Relaxed structures from a DFT study of interstitial O near the interface of amorphous Al2O3 on amorphous InGaZnO4

They can include metastable forms and reference structures, such as a clean host or a free molecule. Learned potentials proposed many of the starting structures, and made any amorphous part.

A periodic cell (Al52Ga20In20O159Zn20, charge +1, net moment 1 μB), relaxed in r2SCAN:
271
Lattice="11 0 0 0 11 0 0 0 25.6374" pbc="T T T"
O 7.55 9.465 0.22
O 0.256 9.902 0.232
Ga 8.288 3.727 0.298
In 2.555 3.93 0.504
Zn 6.927 0.233 0.692
Zn 3.527 0.543 0.678
O 5.676 7.186 0.661
Ga 5.679 5.294 1.05
In 9.389 9.078 1.031
O 8.949 5.313 1.063
In 10.924 6.126 1.134
In 3.553 7.492 1.101
O 1.374 7.707 1.137
O 5.827 3.217 1.166
O 3.827 5.364 1.333
O 9.07 2.655 1.615
Zn 10.978 2.885 1.642
O 0.38 0.954 1.739
O 3.046 2.173 1.681
O 3.286 9.886 1.697
Zn 1.419 9.626 1.831
O 0.903 4.481 2.181
O 5.813 0.28 2.386
O 8.753 10.59 2.449
O 9.623 7.524 2.507
Ga 5.788 2.116 2.563
O 6.381 5.57 2.835
Zn 8.425 5.796 2.913
Ga 10.321 0.3 3.074
O 4.262 7.724 3.1
Ga 2.842 2.025 3.479
Zn 8.856 2.894 3.512
O 0.355 9.718 3.486
In 4.221 9.908 3.561
O 1.051 6.733 3.743
O 7.149 2.119 3.826
O 4.592 2.699 3.876
Zn 4.955 4.714 3.927
Ga 1.307 4.892 3.973
Ga 10.687 7.955 3.954
In 7.344 10.912 4.125
O 9.362 4.581 4.232
In 6.031 7.334 4.246
O 1.613 3.032 4.348
Zn 2.873 7.129 4.323
O 2.903 0.45 4.46
O 10.088 1.464 4.481
O 5.973 9.398 4.523
O 3.184 5.198 4.56
O 7.922 6.929 4.975
Zn 1.472 10.092 5.055
O 2.945 8.867 5.162
Ga 5.81 2.479 5.438
O 6.193 4.3 5.463
O 8.753 10.07 5.451
Zn 0.15 2.906 5.64
O 10.635 8.132 5.753
O 6.561 0.891 5.918
O 0.832 4.909 5.943
In 8.288 5.019 5.941
O 5.051 6.881 6.088
In 2.785 4.084 6.384
In 9.754 0.543 6.486
O 4.231 2.415 6.548
Zn 2.903 0.936 6.624
In 8.633 8.262 6.564
Zn 0.25 6.561 6.73
O 0.757 10.721 6.731
In 3.954 8.389 6.929
O 9.736 2.671 6.994
O 1.56 2.459 7.139
Zn 5.673 5.466 7.314
O 9.354 6.345 7.385
O 4.092 10.513 7.445
O 1.748 7.701 7.619
O 7.405 4.412 7.744
In 6.337 10.875 7.685
O 7.024 8.869 7.798
O 4.019 4.615 7.97
Ga 0.861 9.325 7.958
O 8.445 0.416 8.139
Ga 4.544 2.845 8.437
In 8.123 2.571 8.511
O 6.12 1.873 8.591
In 0.199 3.195 8.678
O 10.179 9.077 8.697
Zn 8.413 5.582 9.02
O 4.223 8.273 9.019
O 6.124 6.198 9.212
O 1.986 9.972 9.324
O 3.403 1.657 9.421
Zn 2.321 7.278 9.438
Ga 3.851 10.085 9.365
Zn 1.668 0.864 9.519
O 10.858 1.274 9.472
O 9.419 3.898 9.622
In 6.401 8.224 9.696
O 5.643 10.421 9.843
O 1.699 3.938 9.916
In 9.404 10.932 9.993
Ga 10.086 7.908 10.189
O 4.896 3.582 10.278
O 8.398 7.121 10.278
Ga 4.961 5.4 10.374
O 0.563 6.861 10.372
Zn 6.102 1.351 10.52
O 8.076 1.52 10.551
O 3.375 6.395 10.727
Ga 3.155 3.098 10.81
O 9.831 9.392 11.335
O 1.747 1.087 11.587
In 1.204 5.218 11.597
In 9.185 2.855 11.692
O 3.439 9.383 11.8
O 5.958 8.533 11.935
Zn 7.661 6.308 12.02
Ga 4.282 7.551 11.957
O 2.868 1.653 12.112
O 5.561 6.004 12.07
O 5.307 1.221 12.227
O 10.962 3.609 12.267
O 2.963 4.199 12.308
O 8.137 4.522 12.395
Zn 5.08 10.339 12.383
O 9.953 1.004 12.793
Ga 9.826 8.967 13.138
Ga 0.718 1.094 13.182
O 8.34 7.769 13.245
Ga 2.315 9.082 13.299
Zn 4.351 4.911 13.382
O 0.562 8.238 13.394
O 3.292 7.339 13.466
O 0.67 5.544 13.636
Ga 5.896 2.056 13.713
O 7.738 2.19 13.81
Ga 6.713 8.427 13.785
O 1.536 10.678 13.947
O 5.853 3.863 14.006
Al 0.067 3.947 14.072
Al 7.748 4.049 14.052
O 6.259 10.176 14.079
O 0.993 2.451 14.318
Al 0.657 6.945 14.624
O 9.517 9.927 14.653
In 9.197 1.049 14.845
O 9.436 3.786 14.835
O 7.477 5.569 15.023
O 3.165 9.21 15.078
O 5.746 7.585 15.212
O 4.127 5.674 15.31
Al 3.666 7.485 15.311
O 5.278 1.432 15.376
O 10.219 7.197 15.595
O 1.988 6.764 15.719
Al 1.994 10.381 15.691
Al 6.139 10.909 15.681
O 3.062 3.383 15.818
Al 5.83 5.656 15.8
O 0.663 4.233 16.049
Al 8.654 6.463 16.045
Al 1.408 2.487 16.076
Al 2.447 5.033 16.069
Al 9.859 8.933 16.105
O 7.772 0.281 16.253
O 2.25 0.969 16.313
Al 4.576 2.744 16.423
O 8.201 8.211 16.369
O 0.508 9.603 16.382
O 10.518 1.846 16.465
Al 9.813 3.551 16.662
O 5.739 4.075 16.761
O 5.522 9.714 16.802
Al 6.522 8.19 16.934
O 8.062 2.779 17.239
O 8.922 5.116 17.191
O 3.957 7.627 17.292
O 6.641 6.36 17.359
Al 7.269 4.3 17.62
O 2.737 10.129 17.686
Al 7.87 1.131 17.801
O 2.507 5.187 17.843
O 4.282 1.923 17.941
Al 4.194 9.267 17.863
O 1.529 2.558 18.053
Al 0.994 9.551 18.096
Al 2.626 1.032 18.15
Al 2.733 6.845 18.34
O 10.31 3.488 18.493
O 10.177 9.067 18.537
Al 10.873 1.763 18.634
Al 1.149 4.28 18.643
O 1.374 7.918 18.584
O 6.459 0.509 18.664
O 6.735 8.475 18.717
O 0.869 0.182 18.824
O 9.31 0.783 18.755
O 0.11 5.721 18.89
Al 7.193 6.759 19.146
Al 9.447 5.02 19.212
O 7.456 4.713 19.331
O 8.932 6.808 19.328
Al 10.685 7.409 19.277
Al 5.096 1.491 19.485
O 4.542 9.316 19.645
Al 9.464 10.268 19.651
Al 6.368 9.942 19.802
O 3.323 0.86 19.894
O 3.455 6.711 19.953
O 1.873 4.218 20.344
O 0.435 1.895 20.441
O 5.943 6.366 20.354
O 5.971 2.78 20.462
O 7.981 10.152 20.517
Al 0.963 0.18 20.715
Al 6.143 4.601 20.788
Al 4.836 7.737 20.754
O 2.053 9.736 20.849
O 5.551 0.328 20.897
O 9.759 4.685 20.944
O 0.087 7.456 21.008
Al 3.744 10.445 20.96
Al 2.939 5.45 21.067
O 10.436 10.341 21.077
Al 1.285 2.976 21.475
O 6.191 8.755 21.472
O 4.369 4.555 21.65
Al 6.581 1.639 21.822
Al 0.043 5.76 21.814
Al 1.649 8.151 21.769
O 3.6 8.226 22.015
Al 7.579 9.598 22.146
O 8.247 2.321 22.25
O 1.813 6.261 22.159
O 7.176 4.834 22.302
Al 8.858 4.168 22.389
O 0.983 0.453 22.533
O 2.678 2.435 22.502
O 0.428 3.956 22.636
O 3.851 10.912 22.772
Al 4.125 3.348 22.924
Al 10.597 10.221 22.867
O 6.984 0.089 23.022
O 9.051 9.06 22.997
O 5.591 2.37 23.138
O 9.775 5.914 23.097
Al 2.452 0.835 23.31
O 0.761 8.841 23.275
O 5.013 6.431 23.622
Al 4.132 7.903 23.644
Al 6.566 5.745 23.701
Al 5.338 10.823 23.75
Al 9.267 7.441 23.759
Al 8.681 1.693 23.867
O 9.985 0.516 24.189
O 9.302 3.516 24.203
O 7.568 7.148 24.197
Al 0.088 3.922 24.328
O 5.349 9.116 24.251
O 4.037 3.453 24.696
O 2.829 8.062 24.795
O 2.129 0.521 24.973
Al 5.699 2.63 25.023
Al 1.036 8.386 25.009
O 6.675 4.591 25.089
O 7.489 1.938 25.188
O 0.991 5.138 25.206
O 10.258 7.65 25.224
Al 6.539 8.205 25.196
O 5.185 0.793 25.251
O 0.579 2.572 25.353
Al 0.421 0.737 25.5

A periodic cell (Al52Ga20In20O159Zn20, charge +1, net moment 1 μB), relaxed in r2SCAN:
271
Lattice="11 0 0 0 11 0 0 0 25.6374" pbc="T T T"
Ga 8.29 3.727 0.328
O 7.57 9.456 0.259
O 0.275 9.896 0.263
In 2.567 3.918 0.5
Zn 6.93 0.236 0.628
Zn 3.541 0.54 0.666
O 5.68 7.18 0.68
Ga 5.715 5.293 1.075
O 8.961 5.304 1.11
In 3.548 7.432 1.113
In 9.41 9.055 1.079
O 5.9 3.207 1.179
In 10.932 6.116 1.174
O 1.38 7.688 1.152
O 3.858 5.321 1.355
O 9.065 2.631 1.632
O 3.33 9.822 1.602
O 3.066 2.171 1.663
Zn 10.975 2.881 1.655
O 0.414 0.959 1.755
Zn 1.458 9.595 1.846
O 0.924 4.458 2.22
O 5.894 0.28 2.353
Ga 5.887 2.104 2.578
O 9.683 7.517 2.573
O 8.851 10.518 2.553
O 6.414 5.558 2.863
Zn 8.463 5.789 2.984
Ga 10.41 0.286 3.117
O 4.262 7.64 3.132
In 4.339 9.791 3.399
Ga 2.908 2.069 3.461
Zn 8.909 2.869 3.54
O 0.474 9.733 3.545
O 4.662 2.726 3.842
O 1.13 6.753 3.775
O 7.209 2.071 3.911
Zn 4.955 4.729 3.931
Ga 1.36 4.889 3.987
Ga 10.78 7.971 4.005
In 7.391 10.86 4.131
O 3.116 0.397 4.289
O 9.378 4.559 4.254
In 6.069 7.259 4.346
O 1.685 2.979 4.436
O 6.069 9.309 4.367
O 10.123 1.447 4.504
Zn 2.918 7.15 4.457
O 3.207 5.186 4.603
O 7.951 6.882 5.106
Zn 1.627 10.24 5.087
O 3.034 8.928 5.25
Ga 5.88 2.524 5.419
O 6.248 4.309 5.476
Zn 0.044 2.983 5.683
O 8.563 10.126 5.714
O 6.166 0.73 5.814
O 10.663 8.139 5.809
O 0.81 4.891 5.866
Zn 4.091 0.512 6.001
In 8.338 4.92 6.026
O 5.02 6.865 6.156
In 2.725 3.972 6.379
O 4.202 2.389 6.482
In 9.718 0.609 6.557
In 8.694 8.212 6.716
O 0.652 10.748 6.663
O 9.411 2.757 6.824
Zn 0.269 6.493 6.755
In 3.904 8.305 7.09
O 1.295 2.625 7.296
Zn 5.623 5.455 7.391
O 9.421 6.227 7.429
O 4.41 10.367 7.461
O 1.775 7.578 7.606
Ga 0.775 9.188 7.739
In 6.558 10.811 7.732
O 7.325 4.472 7.849
O 3.986 4.514 7.946
O 7.036 8.786 7.919
O 8.534 0.452 8.309
Zn 1.606 0.941 8.362
Ga 4.512 2.754 8.4
O 6.131 1.827 8.515
O 10.136 8.866 8.514
In 8.098 2.614 8.559
In 0.192 3.357 8.937
O 1.965 10.072 8.88
Zn 8.354 5.629 9.053
O 4.074 8.397 9.197
O 3.38 1.496 9.281
O 5.926 6.216 9.3
Ga 3.775 10.358 9.333
O 10.977 1.336 9.407
Zn 2.276 7.418 9.551
O 9.37 3.962 9.679
In 6.248 8.241 9.773
O 1.812 3.967 9.99
O 5.577 10.47 10.004
Ga 10.04 7.897 10.111
In 9.567 0.206 10.336
O 4.824 3.452 10.27
O 8.339 7.122 10.292
Ga 4.833 5.29 10.435
O 0.548 6.898 10.421
Zn 6.056 1.421 10.537
O 8.012 1.672 10.612
O 3.264 6.33 10.816
Ga 3.095 2.875 10.855
O 2.11 0.156 11.124
O 9.812 9.375 11.274
O 2.114 1.376 11.682
In 9.14 3.003 11.739
In 1.387 5.256 11.662
O 3.433 9.281 11.871
Zn 7.567 6.367 12.019
Ga 4.237 7.471 12.041
O 5.929 8.451 11.996
O 5.469 5.92 12.117
O 5.154 1.26 12.235
Zn 5.081 10.331 12.245
O 10.954 3.71 12.266
O 2.992 3.955 12.38
O 10.068 1.011 12.499
O 8.078 4.608 12.452
Ga 0.809 1.183 13.053
Ga 9.821 8.94 13.073
O 8.321 7.792 13.259
Ga 2.285 9.092 13.316
Zn 4.327 4.775 13.44
O 0.545 8.244 13.416
O 3.211 7.301 13.532
Ga 5.915 2.004 13.694
O 7.792 2.177 13.744
O 0.8 5.539 13.697
Ga 6.699 8.463 13.813
O 1.513 10.731 13.901
O 5.875 3.8 14.066
Al 0.062 3.99 14.075
Al 7.718 4.073 14.09
O 6.263 10.221 14.059
O 0.897 2.442 14.323
O 9.525 9.98 14.557
Al 0.68 6.96 14.652
In 9.242 1.072 14.814
O 9.421 3.823 14.833
O 7.444 5.59 15.055
O 3.104 9.221 15.096
O 5.724 7.614 15.234
O 4.112 5.677 15.332
Al 3.634 7.496 15.339
O 5.306 1.446 15.39
O 10.199 7.217 15.564
Al 1.942 10.418 15.658
Al 6.157 10.923 15.68
O 3.046 3.385 15.804
Al 5.808 5.701 15.842
O 1.967 6.785 15.805
Al 9.834 8.969 16.009
Al 1.381 2.497 16.077
O 0.645 4.237 16.063
Al 2.436 5.039 16.081
Al 8.638 6.488 16.052
O 7.803 0.292 16.237
O 2.226 0.984 16.308
O 8.192 8.257 16.34
Al 4.579 2.765 16.414
O 0.456 9.648 16.376
O 10.493 1.86 16.451
Al 9.804 3.571 16.669
O 5.72 4.113 16.799
O 5.516 9.743 16.806
Al 6.52 8.226 16.946
O 8.053 2.801 17.226
O 8.921 5.141 17.196
O 3.961 7.647 17.302
O 6.653 6.402 17.376
Al 7.268 4.319 17.63
O 2.715 10.15 17.695
Al 7.882 1.147 17.788
O 4.272 1.937 17.931
O 2.512 5.184 17.857
Al 4.176 9.295 17.86
Al 2.617 1.044 18.148
O 1.512 2.568 18.056
Al 0.965 9.57 18.096
Al 2.719 6.857 18.33
O 10.3 3.501 18.501
O 1.368 7.937 18.576
O 10.187 9.088 18.597
O 6.466 0.533 18.655
Al 10.87 1.783 18.673
Al 1.148 4.292 18.656
O 6.754 8.509 18.723
O 0.86 0.2 18.84
O 9.307 0.809 18.77
O 0.113 5.736 18.902
Al 9.449 5.039 19.225
Al 7.201 6.79 19.158
O 7.463 4.732 19.339
O 8.938 6.826 19.344
Al 10.691 7.431 19.293
Al 5.1 1.515 19.476
O 4.542 9.336 19.644
Al 9.464 10.295 19.674
Al 6.37 9.969 19.803
O 3.321 0.884 19.893
O 3.446 6.73 19.95
O 1.873 4.229 20.356
O 5.943 6.386 20.355
O 0.436 1.911 20.463
O 5.979 2.798 20.462
O 7.977 10.181 20.532
Al 0.964 0.19 20.73
Al 6.149 4.62 20.79
Al 4.83 7.755 20.752
O 5.551 0.35 20.89
O 2.06 9.75 20.865
O 9.769 4.699 20.955
O 0.1 7.467 21.023
Al 3.747 10.472 20.952
Al 2.943 5.466 21.067
O 10.431 10.368 21.104
Al 1.293 2.99 21.493
O 6.188 8.771 21.475
O 4.375 4.571 21.649
Al 6.591 1.652 21.823
Al 0.051 5.774 21.828
Al 1.66 8.16 21.785
O 3.604 8.22 22.03
O 1.82 6.264 22.172
Al 7.582 9.604 22.152
O 8.262 2.331 22.258
O 7.186 4.849 22.306
Al 8.867 4.183 22.399
O 0.991 0.466 22.547
O 2.69 2.45 22.516
O 0.432 3.964 22.656
O 3.856 10.919 22.769
Al 4.14 3.366 22.928
Al 10.604 10.23 22.886
O 6.977 0.091 23.022
O 9.052 9.066 23.011
O 5.61 2.396 23.136
O 9.782 5.925 23.112
Al 2.462 0.846 23.315
O 0.765 8.848 23.294
O 5.021 6.422 23.64
Al 6.579 5.749 23.713
Al 4.137 7.89 23.658
Al 5.338 10.811 23.742
Al 9.272 7.45 23.779
Al 8.709 1.711 23.874
O 9.999 0.519 24.21
O 9.31 3.525 24.224
O 7.574 7.153 24.218
Al 0.093 3.928 24.347
O 5.353 9.112 24.27
O 4.06 3.458 24.704
O 2.826 8.021 24.802
O 2.138 0.525 24.976
Al 5.72 2.637 25.02
Al 1.041 8.375 25.024
O 6.694 4.595 25.099
O 5.191 0.8 25.234
O 7.504 1.932 25.181
O 0.997 5.136 25.239
O 10.261 7.647 25.249
Al 6.546 8.206 25.222
O 0.584 2.572 25.37
Al 0.436 0.732 25.519

A periodic cell (Al52Ga20In20O159Zn20, charge +2), relaxed in r2SCAN:
271
Lattice="11 0 0 0 11 0 0 0 25.6374" pbc="T T T"
O 7.577 9.479 0.236
O 0.285 9.916 0.246
Ga 8.294 3.767 0.298
In 2.582 3.957 0.5
Zn 6.952 0.253 0.681
Zn 3.557 0.543 0.686
O 5.708 7.185 0.674
Ga 5.696 5.298 1.092
O 8.97 5.332 1.115
In 3.578 7.507 1.083
In 9.417 9.088 1.061
O 5.856 3.236 1.181
In 10.96 6.145 1.191
O 1.395 7.72 1.153
O 3.842 5.384 1.342
O 3.101 2.212 1.643
O 9.11 2.715 1.61
Zn 0.023 2.893 1.643
O 3.361 9.802 1.583
O 0.418 0.973 1.743
Zn 1.483 9.647 1.839
O 0.94 4.477 2.203
O 5.842 0.295 2.361
O 8.803 10.626 2.443
Ga 5.809 2.13 2.581
O 9.663 7.551 2.558
O 6.396 5.547 2.885
Zn 8.457 5.83 2.976
Ga 10.38 0.299 3.086
O 4.299 7.684 3.1
Ga 2.862 2.03 3.436
Zn 8.874 2.873 3.514
O 0.416 9.732 3.5
In 4.303 9.871 3.465
O 7.172 2.111 3.828
O 1.051 6.703 3.759
O 4.609 2.694 3.907
Zn 4.973 4.702 3.978
Ga 1.337 4.852 4.001
Ga 10.758 7.996 3.995
O 2.958 0.361 4.131
In 7.384 10.922 4.106
O 9.38 4.55 4.247
Zn 2.876 7.112 4.277
In 6.05 7.316 4.286
O 1.643 2.983 4.372
O 10.111 1.474 4.478
O 6.045 9.378 4.456
O 3.202 5.18 4.612
O 7.954 6.87 4.981
Zn 1.645 10.238 5.002
O 2.962 8.838 5.119
O 8.785 10.033 5.423
Ga 5.72 2.415 5.511
O 6.167 4.237 5.556
Zn 0.168 2.9 5.689
O 10.688 8.126 5.817
O 6.618 0.897 5.933
O 0.851 4.854 5.925
In 8.316 4.969 5.951
O 5.068 6.807 6.113
In 9.765 0.521 6.443
In 2.806 4.043 6.434
O 4.16 2.338 6.628
In 8.677 8.22 6.559
Zn 0.285 6.476 6.739
O 0.811 10.746 6.672
In 3.88 8.288 6.91
O 9.763 2.592 7.051
Zn 2.736 0.883 7.164
O 1.537 2.497 7.22
Zn 5.686 5.357 7.308
O 4.186 10.386 7.314
O 9.402 6.272 7.384
O 1.754 7.592 7.561
In 6.371 10.786 7.63
O 7.034 8.768 7.709
Ga 0.777 9.208 7.735
O 7.454 4.388 7.774
O 8.449 0.381 8.108
O 4.04 4.507 8.115
In 8.102 2.511 8.505
Ga 4.417 2.641 8.579
O 10.108 9.01 8.579
O 6.092 1.841 8.653
In 0.247 2.972 8.823
Zn 8.546 5.472 9.017
O 4.227 8.263 8.997
O 1.959 9.722 9.121
O 3.347 1.101 9.159
O 5.968 6.07 9.206
Ga 3.919 10.17 9.241
Zn 2.228 7.617 9.533
O 10.992 1.065 9.623
In 6.347 8.108 9.566
O 9.434 3.773 9.659
O 5.817 10.306 9.771
In 9.372 10.876 9.936
O 1.662 3.918 10.007
Ga 4.61 5.224 10.11
Ga 9.988 7.884 10.097
Zn 1.655 0.334 10.2
O 8.315 7.042 10.203
O 4.51 3.369 10.392
O 0.487 6.911 10.352
Zn 6.141 1.207 10.53
O 8.085 1.451 10.567
O 3.217 6.408 10.699
Ga 2.842 3.008 11.171
O 9.743 9.336 11.278
O 3.647 9.63 11.256
In 1.136 5.318 11.579
O 2.283 9.674 11.637
O 2.148 1.423 11.704
In 9.169 2.783 11.735
O 5.456 5.794 11.921
Zn 7.548 6.245 11.936
Ga 4.334 7.312 11.935
O 5.867 8.423 12.014
O 5.271 1.173 12.225
O 10.915 3.667 12.281
O 8.14 4.515 12.397
Zn 5.254 10.288 12.364
O 2.812 4.266 12.515
O 10.126 1.058 12.783
Ga 0.943 1.259 13.062
Ga 9.742 8.932 13.08
O 8.287 7.71 13.195
Zn 4.395 4.775 13.369
O 3.325 7.612 13.386
Ga 2.122 9.128 13.447
O 0.453 8.253 13.481
O 0.528 5.62 13.609
Ga 5.965 1.992 13.685
O 7.811 2.167 13.749
Ga 6.716 8.39 13.834
O 5.894 3.799 14.002
O 1.448 10.784 14.03
Al 0.046 4.002 14.087
Al 7.763 4.058 14.064
O 6.307 10.165 14.09
O 1.022 2.543 14.325
O 9.443 9.918 14.577
Al 0.562 6.945 14.681
In 9.319 1.044 14.799
O 9.421 3.814 14.856
O 7.444 5.593 15.024
O 3.072 9.258 15.142
O 4.129 5.723 15.228
O 5.708 7.621 15.243
Al 3.661 7.548 15.284
O 5.333 1.443 15.375
O 1.993 6.79 15.639
O 10.172 7.222 15.692
Al 6.201 10.926 15.694
O 3.089 3.428 15.823
Al 5.808 5.706 15.819
Al 1.937 10.467 15.753
O 0.674 4.301 16.039
Al 2.463 5.075 16.042
Al 1.417 2.552 16.085
Al 8.586 6.497 16.097
Al 9.8 8.986 16.055
O 7.842 0.301 16.243
O 2.272 1.045 16.34
O 8.143 8.274 16.337
O 10.539 1.893 16.442
Al 4.596 2.756 16.413
O 0.418 9.698 16.412
Al 9.788 3.569 16.673
O 5.726 4.123 16.762
O 5.509 9.762 16.807
Al 6.489 8.236 16.962
O 8.053 2.803 17.24
O 8.904 5.136 17.208
O 3.951 7.671 17.28
O 6.661 6.404 17.359
Al 7.258 4.316 17.634
O 2.694 10.17 17.689
Al 7.896 1.151 17.794
O 2.5 5.247 17.82
O 4.301 1.956 17.941
Al 4.162 9.323 17.854
O 1.531 2.613 18.07
Al 0.947 9.598 18.121
Al 2.631 1.089 18.171
Al 2.732 6.894 18.34
O 10.306 3.523 18.494
Al 1.164 4.326 18.645
O 1.358 7.951 18.557
O 10.174 9.108 18.615
O 6.479 0.536 18.654
Al 10.886 1.812 18.684
O 6.74 8.505 18.731
O 9.325 0.834 18.775
O 0.869 0.233 18.854
O 0.11 5.751 18.92
Al 9.44 5.04 19.228
Al 7.194 6.79 19.163
O 7.453 4.748 19.34
O 8.937 6.834 19.337
Al 10.681 7.448 19.278
Al 5.119 1.526 19.484
O 4.537 9.357 19.634
Al 9.466 10.326 19.69
Al 6.372 9.978 19.807
O 3.331 0.908 19.898
O 3.456 6.751 19.946
O 1.886 4.259 20.344
O 5.939 6.396 20.359
O 0.443 1.94 20.474
O 5.987 2.81 20.467
O 7.979 10.196 20.535
Al 0.97 0.218 20.745
Al 6.144 4.63 20.802
Al 4.839 7.777 20.751
O 5.557 0.361 20.888
O 2.063 9.772 20.858
O 9.761 4.705 20.958
O 0.11 7.476 21.012
Al 3.757 10.493 20.959
Al 2.957 5.487 21.061
O 10.44 10.386 21.111
Al 1.314 3.019 21.492
O 6.191 8.79 21.468
O 4.375 4.585 21.647
Al 6.593 1.661 21.833
Al 0.047 5.77 21.838
Al 1.673 8.201 21.795
O 3.608 8.244 22.021
O 1.815 6.302 22.145
Al 7.582 9.621 22.159
O 8.261 2.343 22.262
O 7.179 4.863 22.31
Al 8.851 4.188 22.402
O 2.7 2.466 22.511
O 1.002 0.482 22.556
O 0.462 4.009 22.649
O 3.867 10.937 22.773
Al 4.148 3.381 22.931
Al 10.603 10.253 22.898
O 6.981 0.109 23.025
O 9.056 9.083 23.006
O 5.614 2.408 23.141
O 9.778 5.951 23.1
Al 2.475 0.866 23.325
O 0.761 8.863 23.286
O 5.019 6.438 23.622
Al 4.145 7.913 23.649
Al 6.577 5.767 23.72
Al 9.274 7.47 23.782
Al 5.346 10.831 23.761
Al 8.704 1.722 23.881
O 9.998 0.535 24.205
O 9.319 3.55 24.206
O 7.576 7.171 24.208
Al 0.105 3.946 24.342
O 5.358 9.125 24.267
O 4.066 3.49 24.697
O 2.822 8.037 24.773
O 2.155 0.539 24.983
Al 5.715 2.65 25.032
Al 1.044 8.393 25.026
O 6.702 4.616 25.105
O 5.205 0.818 25.245
O 7.513 1.964 25.199
O 0.996 5.159 25.233
O 10.268 7.662 25.247
Al 6.558 8.225 25.22
O 0.592 2.583 25.346
Al 0.449 0.749 25.509
